Relaxed structures from a DFT study of one Cr atom on free-standing pristine monolayer GaSe

They can include metastable forms and reference structures, such as a clean host or a free molecule. Learned potentials proposed many of the starting structures, and made any amorphous part.

A slab (CrGa32Se32, net moment 2 μB), relaxed in r2SCAN+rVV10:
65
Lattice="15.0029 0 0 -7.5014 12.9929 0 0 0 19" pbc="T T F"
Se 1.956 1.036 6.671
Se 13.044 1.036 6.671
Se -0.002 4.425 6.673
Se 7.499 4.341 6.825
Se 5.633 7.575 6.825
Se 9.367 7.575 6.824
Se -0.001 10.828 6.822
Se 5.618 1.088 6.867
Se 9.383 1.088 6.867
Se 3.739 4.325 6.892
Se 11.261 4.325 6.893
Se -1.877 7.571 6.867
Se 1.874 7.571 6.867
Se -3.76 10.831 6.868
Se 3.757 10.831 6.867
Se 7.5 10.841 6.893
Ga -0.001 2.165 7.578
Ga 3.713 2.141 8.015
Ga 11.287 2.141 8.015
Ga 7.5 2.186 7.997
Ga -1.838 5.396 8.015
Ga 1.835 5.395 8.015
Ga 5.636 5.421 8.007
Ga 9.363 5.421 8.007
Ga -3.77 8.652 7.997
Ga -0.001 8.676 8.006
Ga 3.767 8.652 7.996
Ga 7.5 8.65 8.007
Ga -1.865 11.904 8.006
Ga 1.862 11.904 8.006
Ga -5.623 11.955 8.016
Ga 5.62 11.954 8.015
Ga -0.001 2.165 10.003
Ga 7.5 2.182 10.415
Ga 5.633 5.42 10.438
Ga 9.365 5.42 10.438
Ga -3.766 8.654 10.414
Ga -0.001 8.677 10.435
Ga 3.763 8.654 10.414
Ga 7.5 8.651 10.438
Ga -1.863 11.902 10.435
Ga 1.86 11.903 10.436
Ga 3.726 2.135 10.473
Ga 11.274 2.136 10.473
Ga -1.84 5.41 10.473
Ga 1.836 5.408 10.473
Ga -5.614 11.946 10.473
Ga 5.61 11.946 10.472
Se 5.654 1.088 11.566
Se 9.346 1.089 11.567
Se 3.744 4.328 11.573
Se 7.499 4.333 11.602
Se 11.255 4.328 11.573
Se -1.896 7.602 11.567
Se 1.894 7.602 11.566
Se 5.626 7.579 11.602
Se 9.374 7.579 11.602
Se -3.743 10.799 11.566
Se -0.002 10.827 11.613
Se 3.739 10.799 11.566
Se 7.5 10.833 11.572
Se 2.118 0.943 11.862
Se 12.882 0.943 11.862
Se -0.002 4.612 11.861
Cr -0.002 2.166 12.329

A slab (CrGa32Se32, net moment 4 μB), relaxed in r2SCAN+rVV10:
65
Lattice="15.0029 0 0 -7.5014 12.9929 0 0 0 19" pbc="T T F"
Se 5.661 1.091 6.22
Se 9.396 1.091 6.22
Se 0.027 4.346 6.247
Se 7.528 4.348 6.231
Se 3.774 4.359 6.22
Se 11.283 4.359 6.221
Se -1.847 7.597 6.242
Se 1.901 7.596 6.243
Se 5.641 7.593 6.22
Se 9.416 7.593 6.22
Se -3.726 10.845 6.247
Se 0.027 10.843 6.243
Se 3.78 10.845 6.247
Se 1.905 1.101 6.258
Se 13.152 1.101 6.254
Se 7.528 10.842 6.254
Ga 0.026 2.182 7.404
Ga 3.799 2.194 7.389
Ga 7.528 2.178 7.385
Ga 11.26 2.193 7.389
Ga -1.853 5.431 7.396
Ga 1.907 5.43 7.396
Ga 5.65 5.432 7.385
Ga 9.407 5.432 7.385
Ga -3.725 8.675 7.395
Ga 0.027 8.679 7.401
Ga 3.78 8.675 7.395
Ga 7.528 8.656 7.388
Ga -5.6 11.926 7.404
Ga -1.847 11.931 7.396
Ga 1.9 11.931 7.396
Ga 5.655 11.927 7.404
Ga 0.027 2.191 9.84
Ga 3.802 2.196 9.825
Ga 7.529 2.181 9.817
Ga 11.258 2.195 9.826
Ga -1.855 5.43 9.829
Ga 1.91 5.429 9.828
Ga 5.652 5.431 9.817
Ga 9.405 5.431 9.817
Ga -3.727 8.674 9.828
Ga 0.027 8.679 9.832
Ga 3.783 8.674 9.828
Ga 7.529 8.654 9.825
Ga -5.592 11.923 9.84
Ga -1.846 11.934 9.828
Ga 1.9 11.934 9.828
Ga 5.647 11.924 9.84
Se 1.886 1.091 11.03
Se 5.663 1.103 10.989
Se 9.395 1.103 10.988
Se 13.173 1.09 11.033
Se 7.529 4.348 10.972
Se 0.027 4.354 10.994
Se 3.785 4.355 10.989
Se 11.272 4.354 10.988
Se -1.851 7.595 10.989
Se 1.906 7.595 10.987
Se 5.652 7.587 10.988
Se 9.406 7.587 10.987
Se -3.719 10.842 10.993
Se 0.028 10.848 10.987
Se 3.774 10.842 10.992
Se 7.529 10.865 11.033
Cr 0.029 0.017 12.78

A slab (CrGa32Se32), relaxed in r2SCAN+rVV10:
65
Lattice="15.0029 0 0 -7.5014 12.9929 0 0 0 19" pbc="T T F"
Se 0.006 4.421 6.764
Se 9.375 1.085 6.913
Se 13.108 1.077 6.867
Se 11.244 4.348 6.907
Se 7.499 4.361 6.89
Se -1.878 7.621 6.888
Se 1.892 7.604 6.907
Se 5.646 7.603 6.942
Se 9.366 7.613 6.924
Se 0.002 10.848 6.923
Se 1.862 1.107 6.974
Se 5.591 1.096 6.988
Se 3.764 4.313 6.977
Se 3.779 10.845 6.971
Se -3.774 10.868 7.008
Se 7.528 10.891 7.088
Ga 11.265 2.17 8.042
Ga -0.064 2.289 7.985
Ga -1.85 5.438 8.01
Ga 1.855 5.426 8.04
Ga 7.506 2.201 8.052
Ga 5.643 5.428 8.095
Ga 9.368 5.436 8.065
Ga -3.748 8.664 8.086
Ga 0.006 8.676 8.066
Ga 3.759 8.662 8.095
Ga 7.51 8.678 8.123
Ga -1.858 11.914 8.125
Ga 1.876 11.918 8.091
Ga 3.712 2.163 8.178
Ga -5.596 11.994 8.23
Ga 5.61 11.979 8.159
Ga -0.016 2.157 10.418
Ga -1.831 5.401 10.443
Ga 7.539 2.195 10.464
Ga 11.242 2.195 10.481
Ga 1.853 5.388 10.473
Ga 5.643 5.415 10.527
Ga 9.371 5.428 10.498
Ga -3.709 8.602 10.507
Ga 3.741 8.615 10.519
Ga 0.015 8.652 10.501
Ga 1.879 11.905 10.523
Ga 3.778 2.141 10.631
Ga 7.515 8.617 10.552
Ga -1.83 11.893 10.553
Ga 5.529 11.932 10.597
Ga -5.46 11.953 10.673
Se 9.372 1.109 11.627
Se -0.006 4.302 11.631
Se 11.274 4.36 11.617
Se -1.837 7.526 11.648
Se 5.747 1.098 11.656
Se 7.52 4.334 11.672
Se 3.745 4.362 11.672
Se 1.866 7.531 11.656
Se 5.629 7.574 11.707
Se 9.401 7.571 11.699
Se -3.649 10.702 11.716
Se 3.705 10.747 11.698
Se 0.034 10.803 11.695
Se 7.505 10.845 11.713
Se 12.736 0.951 11.984
Cr 0.111 0.483 12.149
Se 2.486 0.827 12.236

A slab (CrGa32Se32, net moment 2 μB), relaxed in r2SCAN+rVV10:
65
Lattice="15.0029 0 0 -7.5014 12.9929 0 0 0 19" pbc="T T F"
Se 13.111 1.2 6.853
Se 7.594 10.757 6.857
Se 5.65 1.086 7.03
Se 0.036 4.427 6.97
Se 3.766 4.351 7.031
Se -3.65 10.812 6.97
Se 1.849 1.068 7.096
Se 9.391 1.074 7.129
Se 7.507 4.336 7.059
Se 11.261 4.347 7.077
Se -1.835 7.604 7.054
Se 5.625 7.599 7.13
Se 9.393 7.582 7.078
Se 1.945 7.657 7.111
Se 0.102 10.85 7.11
Se 3.948 10.943 7.299
Ga -0.081 2.234 8.101
Ga -5.607 11.808 8.103
Ga 3.76 2.172 8.159
Ga 7.499 2.177 8.23
Ga 11.315 2.159 8.202
Ga -1.841 5.434 8.188
Ga 1.898 5.447 8.187
Ga 5.634 5.409 8.23
Ga 9.382 5.418 8.222
Ga -3.718 8.683 8.188
Ga 0.031 8.681 8.239
Ga 7.526 8.722 8.206
Ga -1.836 11.914 8.187
Ga 3.806 8.737 8.315
Ga 1.966 11.923 8.315
Ga 6.013 12.137 8.279
Cr 7.158 12.791 10.487
Ga 3.728 2.154 10.574
Ga -0.146 2.377 10.551
Ga -1.885 5.432 10.626
Ga 1.874 5.403 10.62
Ga 9.359 5.404 10.642
Ga -3.74 8.645 10.626
Ga -5.512 11.681 10.553
Ga -1.885 11.915 10.62
Ga 7.47 2.172 10.662
Ga 11.277 2.154 10.652
Ga 5.615 5.387 10.663
Ga 3.704 8.591 10.742
Ga -0.013 8.655 10.67
Ga 7.504 8.693 10.655
Ga 1.789 11.908 10.741
Ga 5.2 11.661 11.034
Se 1.77 1.024 11.601
Se 5.573 1.078 11.793
Se 9.361 1.109 11.826
Se 3.72 4.29 11.793
Se 7.491 4.327 11.831
Se 11.245 4.342 11.777
Se 0.002 4.389 11.833
Se -1.89 7.572 11.814
Se 5.639 7.557 11.827
Se 9.382 7.568 11.778
Se -3.697 10.801 11.834
Se 1.828 7.516 11.85
Se -0.078 10.819 11.851
Se 13.102 1.248 11.994
Se 7.638 10.726 11.998
Se 3.424 10.641 12.147

A slab (CrGa32Se32), relaxed in r2SCAN+rVV10:
65
Lattice="15.0029 0 0 -7.5014 12.9929 0 0 0 19" pbc="T T F"
Se 1.878 1.064 6.63
Se 5.639 1.075 6.633
Se 13.102 1.097 6.646
Se -0.014 4.341 6.628
Se 3.743 4.335 6.627
Se 7.492 4.335 6.623
Se -1.873 7.565 6.645
Se 1.872 7.58 6.643
Se 5.619 7.584 6.627
Se 9.389 7.57 6.633
Se 0.013 10.832 6.645
Se 3.734 10.833 6.628
Se 7.518 10.834 6.63
Se -3.728 10.813 6.65
Se 9.428 1.115 6.778
Se 11.249 4.271 6.78
Ga -0.005 2.169 7.773
Ga 3.75 2.161 7.756
Ga 7.486 2.19 7.818
Ga -1.866 5.415 7.838
Ga 1.862 5.41 7.793
Ga 5.622 5.416 7.787
Ga 9.346 5.414 7.819
Ga -3.74 8.644 7.807
Ga -0.003 8.663 7.803
Ga 3.746 8.674 7.792
Ga 7.505 8.664 7.756
Ga -5.605 11.897 7.79
Ga -1.856 11.909 7.806
Ga 1.877 11.902 7.837
Ga 5.62 11.912 7.774
Ga 11.325 2.123 8.016
Ga -0.099 2.056 10.207
Ga 3.797 2.211 10.187
Ga 7.455 2.193 10.238
Ga 1.833 5.394 10.222
Ga 5.611 5.423 10.223
Ga 9.33 5.439 10.238
Ga -3.73 8.626 10.24
Ga 7.486 8.599 10.186
Ga -0.002 8.662 10.236
Ga 3.747 8.708 10.221
Ga -5.527 11.852 10.219
Ga -1.836 11.909 10.24
Ga 5.671 12.05 10.208
Ga -1.878 5.399 10.264
Ga 1.886 11.921 10.262
Ga 11.298 2.139 10.506
Se 1.975 1.03 11.404
Se 5.595 1.088 11.395
Se 9.26 1.087 11.412
Se -0.011 4.25 11.371
Se 3.731 4.339 11.38
Se 7.463 4.353 11.41
Se 11.19 4.429 11.412
Se -1.855 7.565 11.413
Se 1.879 7.577 11.371
Se 5.61 7.593 11.38
Se 9.356 7.603 11.396
Se -3.685 10.788 11.4
Se 0.021 10.817 11.412
Se 7.597 10.768 11.405
Se 3.813 10.877 11.37
Cr 14.6 0.233 11.942
Se 12.606 1.383 12.377

A slab (CrGa32Se32, net moment 2 μB), relaxed in r2SCAN+rVV10:
65
Lattice="15.0029 0 0 -7.5014 12.9929 0 0 0 19" pbc="T T F"
Se 3.67 10.788 6.795
Se 13.121 1.099 6.942
Se 7.476 4.328 6.93
Se 1.855 7.563 6.94
Se -0.036 10.825 6.933
Se 5.594 1.09 6.97
Se 9.368 1.099 6.97
Se -0.008 4.305 7.024
Se 3.737 4.314 6.977
Se 11.253 4.33 6.979
Se -1.892 7.579 6.962
Se 5.639 7.584 6.996
Se 9.357 7.605 7.007
Se -3.793 10.843 7.037
Se 7.489 10.833 6.979
Se 1.825 1.053 7.132
Ga 5.502 11.875 8.018
Ga 7.479 2.176 8.115
Ga 11.262 2.156 8.127
Ga -1.883 5.426 8.143
Ga 1.878 5.419 8.133
Ga 5.619 5.404 8.126
Ga 9.348 5.405 8.094
Ga -0.011 8.663 8.105
Ga 3.725 8.684 8.068
Ga -1.877 11.921 8.129
Ga 1.871 11.889 8.056
Ga -0.074 2.157 8.226
Ga 3.74 2.166 8.164
Ga -3.748 8.66 8.155
Ga 7.487 8.7 8.177
Ga -5.682 11.858 8.251
Ga 7.49 2.179 10.548
Ga 9.359 5.398 10.506
Ga 0.013 8.673 10.54
Ga 3.755 8.709 10.501
Ga 1.911 11.897 10.489
Ga 5.627 11.927 10.453
Ga 3.797 2.197 10.592
Ga 11.239 2.183 10.571
Ga -1.872 5.441 10.574
Ga 5.63 5.411 10.559
Ga 1.912 5.468 10.556
Ga -3.722 8.654 10.585
Ga 7.52 8.662 10.626
Ga -1.809 11.923 10.55
Ga -0.084 2.27 10.665
Ga -5.583 11.776 10.693
Se 5.642 1.084 11.743
Se 9.361 1.064 11.673
Se 7.503 4.334 11.714
Se 0.054 4.449 11.747
Se 3.755 4.351 11.746
Se 11.212 4.368 11.677
Se 9.404 7.508 11.688
Se -1.846 7.592 11.737
Se 1.911 7.633 11.693
Se 5.594 7.585 11.694
Se 0.062 10.839 11.689
Se 3.774 10.853 11.671
Se 1.864 1.086 11.752
Se -3.608 10.821 11.751
Se 13.049 1.583 12.112
Se 7.964 10.477 12.205
Cr 7.11 12.729 12.17

A slab (CrGa32Se32, net moment 2 μB), relaxed in r2SCAN+rVV10:
65
Lattice="15.0029 0 0 -7.5014 12.9929 0 0 0 19" pbc="T T F"
Se 1.843 1.235 7.01
Se -3.715 10.733 6.961
Se 7.408 10.738 6.968
Se 5.587 1.063 7.132
Se 9.345 1.079 7.115
Se 13.102 1.062 7.136
Se 7.466 4.312 7.12
Se 11.224 4.311 7.12
Se -0.043 4.373 7.128
Se 3.73 4.373 7.127
Se -1.908 7.572 7.12
Se 1.844 7.594 7.12
Se 5.596 7.575 7.122
Se 9.344 7.556 7.161
Se -0.041 10.834 7.152
Se 3.731 10.835 7.154
Ga -5.651 11.687 8.106
Ga 7.47 2.149 8.283
Ga 11.218 2.149 8.285
Ga -0.069 2.224 8.256
Ga 3.756 2.223 8.255
Ga -1.925 5.424 8.288
Ga 1.843 5.437 8.286
Ga 5.612 5.425 8.287
Ga 9.345 5.376 8.286
Ga -3.769 8.664 8.275
Ga -0.037 8.658 8.285
Ga 3.724 8.659 8.286
Ga 7.458 8.665 8.278
Ga -1.974 11.875 8.273
Ga 1.844 11.917 8.288
Ga 5.663 11.875 8.278
Cr 1.844 0.684 9.502
Ga 7.47 2.149 10.715
Ga 11.219 2.149 10.717
Ga -0.069 2.225 10.747
Ga 3.757 2.225 10.746
Ga -1.925 5.425 10.713
Ga 1.843 5.438 10.715
Ga 5.611 5.425 10.712
Ga 9.345 5.376 10.713
Ga -3.771 8.664 10.721
Ga -0.038 8.659 10.714
Ga 3.723 8.659 10.715
Ga 7.456 8.663 10.723
Ga -1.977 11.876 10.72
Ga 1.842 11.917 10.71
Ga 5.66 11.874 10.726
Ga -5.668 11.686 10.894
Se 9.345 7.555 11.838
Se -0.046 10.834 11.845
Se 3.727 10.834 11.848
Se 5.588 1.062 11.865
Se 9.344 1.079 11.885
Se 13.102 1.063 11.867
Se 7.465 4.312 11.879
Se 11.224 4.312 11.88
Se -0.044 4.374 11.874
Se 3.73 4.374 11.873
Se -1.91 7.575 11.879
Se 1.842 7.595 11.881
Se 5.594 7.573 11.879
Se 1.845 1.238 11.992
Se -3.722 10.737 12.029
Se 7.4 10.732 12.039

A slab (CrGa32Se32, net moment 2 μB), relaxed in r2SCAN+rVV10:
65
Lattice="15.0029 0 0 -7.5014 12.9929 0 0 0 19" pbc="T T F"
Se 13.153 1.234 7.013
Se 3.712 10.735 6.965
Se 7.591 10.736 6.964
Se 1.895 1.063 7.134
Se 5.652 1.079 7.115
Se 9.408 1.063 7.133
Se 3.773 4.312 7.119
Se 7.53 4.312 7.119
Se 0.037 4.373 7.129
Se 11.266 4.373 7.127
Se -1.849 7.595 7.119
Se 1.902 7.574 7.119
Se 9.402 7.574 7.121
Se 5.652 7.555 7.16
Se -3.736 10.835 7.153
Se 0.037 10.834 7.153
Ga 5.652 11.685 8.109
Ga 3.778 2.15 8.284
Ga 7.526 2.15 8.284
Ga 0.064 2.224 8.256
Ga 11.239 2.225 8.256
Ga -1.85 5.438 8.285
Ga 1.919 5.425 8.287
Ga 5.652 5.376 8.286
Ga 9.385 5.424 8.286
Ga -3.729 8.659 8.285
Ga 0.031 8.659 8.285
Ga 3.764 8.663 8.276
Ga 7.54 8.664 8.276
Ga -5.669 11.876 8.276
Ga -1.85 11.917 8.289
Ga 1.968 11.876 8.275
Cr 13.154 0.683 9.504
Ga 3.778 2.15 10.716
Ga 7.526 2.15 10.716
Ga 0.064 2.225 10.746
Ga 11.239 2.226 10.746
Ga -1.85 5.438 10.715
Ga 1.92 5.426 10.712
Ga 5.652 5.375 10.713
Ga 9.384 5.425 10.712
Ga -3.729 8.659 10.714
Ga 0.031 8.659 10.715
Ga 3.765 8.663 10.721
Ga 7.539 8.664 10.722
Ga -5.668 11.876 10.724
Ga -1.849 11.917 10.711
Ga 1.969 11.876 10.723
Ga 5.654 11.688 10.896
Se 5.652 7.555 11.838
Se -3.736 10.835 11.846
Se 0.037 10.834 11.846
Se 1.895 1.063 11.866
Se 5.652 1.079 11.885
Se 9.408 1.063 11.866
Se 3.773 4.312 11.88
Se 7.531 4.312 11.88
Se 0.038 4.375 11.872
Se 11.265 4.375 11.873
Se -1.849 7.595 11.881
Se 1.903 7.575 11.879
Se 9.402 7.574 11.878
Se 13.153 1.24 11.991
Se 3.713 10.735 12.032
Se 7.593 10.734 12.036

A slab (CrGa32Se32, net moment 2 μB), relaxed in r2SCAN+rVV10:
65
Lattice="15.0029 0 0 -7.5014 12.9929 0 0 0 19" pbc="T T F"
Se 1.909 1.21 6.968
Se -3.654 10.847 6.966
Se 7.349 10.776 7.009
Se 9.38 1.117 7.119
Se 13.133 1.116 7.133
Se 3.739 4.359 7.12
Se 7.501 4.372 7.119
Se 11.24 4.361 7.115
Se 1.847 7.599 7.119
Se 5.58 7.575 7.127
Se 9.376 7.623 7.132
Se 3.692 10.845 7.128
Se -0.012 10.859 7.12
Se 5.633 1.124 7.158
Se -0.015 4.346 7.154
Se -1.901 7.613 7.152
Ga -5.452 12.045 8.106
Ga 0.049 2.152 8.277
Ga 3.73 2.202 8.277
Ga 7.52 2.213 8.285
Ga 11.25 2.202 8.284
Ga -1.897 5.438 8.289
Ga 1.865 5.439 8.285
Ga 5.609 5.42 8.286
Ga 9.376 5.449 8.283
Ga 7.455 8.626 8.255
Ga -0.015 8.695 8.285
Ga 3.716 8.679 8.285
Ga -3.769 8.765 8.275
Ga -1.886 11.928 8.276
Ga 1.84 11.948 8.287
Ga 5.54 11.943 8.255
Cr 7.827 11.053 9.501
Ga 0.048 2.153 10.725
Ga 3.729 2.202 10.722
Ga 7.52 2.213 10.713
Ga 11.251 2.202 10.716
Ga -1.897 5.438 10.711
Ga 1.864 5.439 10.715
Ga 5.609 5.419 10.712
Ga 9.376 5.449 10.715
Ga 7.454 8.626 10.744
Ga -0.015 8.695 10.714
Ga 3.715 8.678 10.714
Ga -3.77 8.765 10.722
Ga -1.886 11.928 10.721
Ga 1.839 11.948 10.712
Ga 5.54 11.942 10.745
Ga -5.456 12.05 10.895
Se 5.633 1.123 11.84
Se -0.016 4.347 11.848
Se -1.903 7.613 11.846
Se 9.38 1.117 11.88
Se 13.133 1.115 11.868
Se 3.739 4.359 11.879
Se 7.501 4.372 11.879
Se 11.24 4.36 11.884
Se 1.847 7.599 11.881
Se 5.579 7.574 11.871
Se 9.376 7.622 11.866
Se 3.691 10.844 11.871
Se -0.013 10.858 11.879
Se 1.909 1.213 12.034
Se -3.657 10.847 12.03
Se 7.348 10.774 11.992

A slab (CrGa32Se32, net moment 2 μB), relaxed in r2SCAN+rVV10:
65
Lattice="15.0029 0 0 -7.5014 12.9929 0 0 0 19" pbc="T T F"
Se 13.009 0.982 7.007
Se 1.988 1.064 6.982
Se 0.064 4.43 6.953
Se 5.641 1.069 7.123
Se 9.349 1.054 7.127
Se 7.535 4.32 7.119
Se 11.287 4.317 7.129
Se -1.863 7.556 7.149
Se 1.897 7.566 7.119
Se 5.656 7.575 7.121
Se 9.395 7.564 7.116
Se 0.001 10.805 7.119
Se 3.735 10.777 7.129
Se 7.532 10.825 7.138
Se 3.787 4.325 7.16
Se -3.751 10.822 7.157
Ga 0.189 2.281 8.106
Ga 3.767 2.138 8.282
Ga 7.496 2.158 8.286
Ga 11.199 2.151 8.252
Ga -1.797 5.361 8.267
Ga 1.884 5.409 8.273
Ga 5.674 5.415 8.286
Ga 9.406 5.404 8.282
Ga -3.743 8.644 8.289
Ga 0.02 8.643 8.283
Ga 3.765 8.623 8.289
Ga 7.531 8.65 8.286
Ga 5.609 11.828 8.257
Ga -1.861 11.899 8.288
Ga 1.87 11.881 8.285
Ga -5.619 11.971 8.285
Cr 13.484 1.262 9.501
Ga 3.775 2.135 10.727
Ga 7.499 2.157 10.712
Ga 11.197 2.153 10.743
Ga -1.795 5.349 10.715
Ga 1.883 5.401 10.719
Ga 5.675 5.414 10.714
Ga 9.405 5.405 10.714
Ga -3.739 8.637 10.711
Ga 0.021 8.64 10.713
Ga 3.766 8.621 10.714
Ga 7.531 8.651 10.718
Ga 5.611 11.831 10.748
Ga -1.858 11.896 10.717
Ga 1.871 11.88 10.714
Ga -5.61 11.964 10.733
Ga 0.22 2.232 10.893
Se 3.787 4.326 11.84
Se -1.857 7.541 11.843
Se 5.649 1.067 11.882
Se 9.35 1.054 11.871
Se 7.536 4.319 11.879
Se 11.289 4.319 11.862
Se 1.894 7.559 11.877
Se 5.656 7.573 11.882
Se 9.396 7.562 11.885
Se -3.742 10.81 11.852
Se 0.004 10.799 11.881
Se 3.736 10.778 11.873
Se 7.53 10.824 11.871
Se 2.016 1.048 12.047
Se 13.008 0.992 11.993
Se 0.063 4.398 12.018

A slab (CrGa32Se32, net moment 2 μB), relaxed in r2SCAN+rVV10:
65
Lattice="15.0029 0 0 -7.5014 12.9929 0 0 0 19" pbc="T T F"
Se 13.084 1.205 6.973
Se 3.638 10.844 6.959
Se 7.655 10.773 7
Se 1.862 1.116 7.134
Se 5.615 1.117 7.12
Se 3.754 4.36 7.113
Se 7.494 4.37 7.117
Se 11.255 4.356 7.121
Se -1.855 7.597 7.116
Se 1.891 7.61 7.147
Se 5.618 7.622 7.128
Se 9.417 7.571 7.125
Se -3.697 10.844 7.126
Se 0.003 10.859 7.12
Se 9.362 1.124 7.16
Se 0.006 4.341 7.154
Ga 5.438 12.034 8.099
Ga 7.542 8.626 8.247
Ga -0.058 2.148 8.28
Ga 3.745 2.202 8.284
Ga 7.475 2.213 8.286
Ga 11.265 2.2 8.281
Ga -1.873 5.438 8.284
Ga 1.887 5.436 8.286
Ga 5.619 5.448 8.28
Ga 9.385 5.418 8.285
Ga -3.722 8.677 8.282
Ga 0.006 8.694 8.282
Ga 3.759 8.763 8.269
Ga -5.546 11.94 8.25
Ga -1.849 11.947 8.287
Ga 1.876 11.928 8.276
Cr 7.168 11.055 9.488
Ga -0.057 2.155 10.727
Ga 3.745 2.203 10.716
Ga 7.476 2.213 10.713
Ga 11.266 2.205 10.727
Ga -1.874 5.441 10.714
Ga 1.889 5.44 10.708
Ga 5.618 5.448 10.712
Ga 9.383 5.421 10.711
Ga 7.537 8.628 10.737
Ga -3.724 8.679 10.711
Ga 0.006 8.696 10.711
Ga 3.762 8.767 10.716
Ga -5.551 11.943 10.741
Ga -1.85 11.949 10.713
Ga 1.88 11.928 10.721
Ga 5.448 12.061 10.888
Se 9.362 1.123 11.84
Se 0.008 4.35 11.846
Se 1.895 7.616 11.842
Se 1.863 1.115 11.866
Se 5.615 1.118 11.88
Se 3.755 4.362 11.883
Se 7.493 4.373 11.879
Se 11.253 4.364 11.88
Se -1.856 7.601 11.878
Se 5.618 7.622 11.86
Se 9.411 7.579 11.867
Se -3.704 10.845 11.871
Se 0.004 10.858 11.877
Se 13.087 1.218 12.041
Se 3.654 10.848 12.025
Se 7.632 10.782 11.984
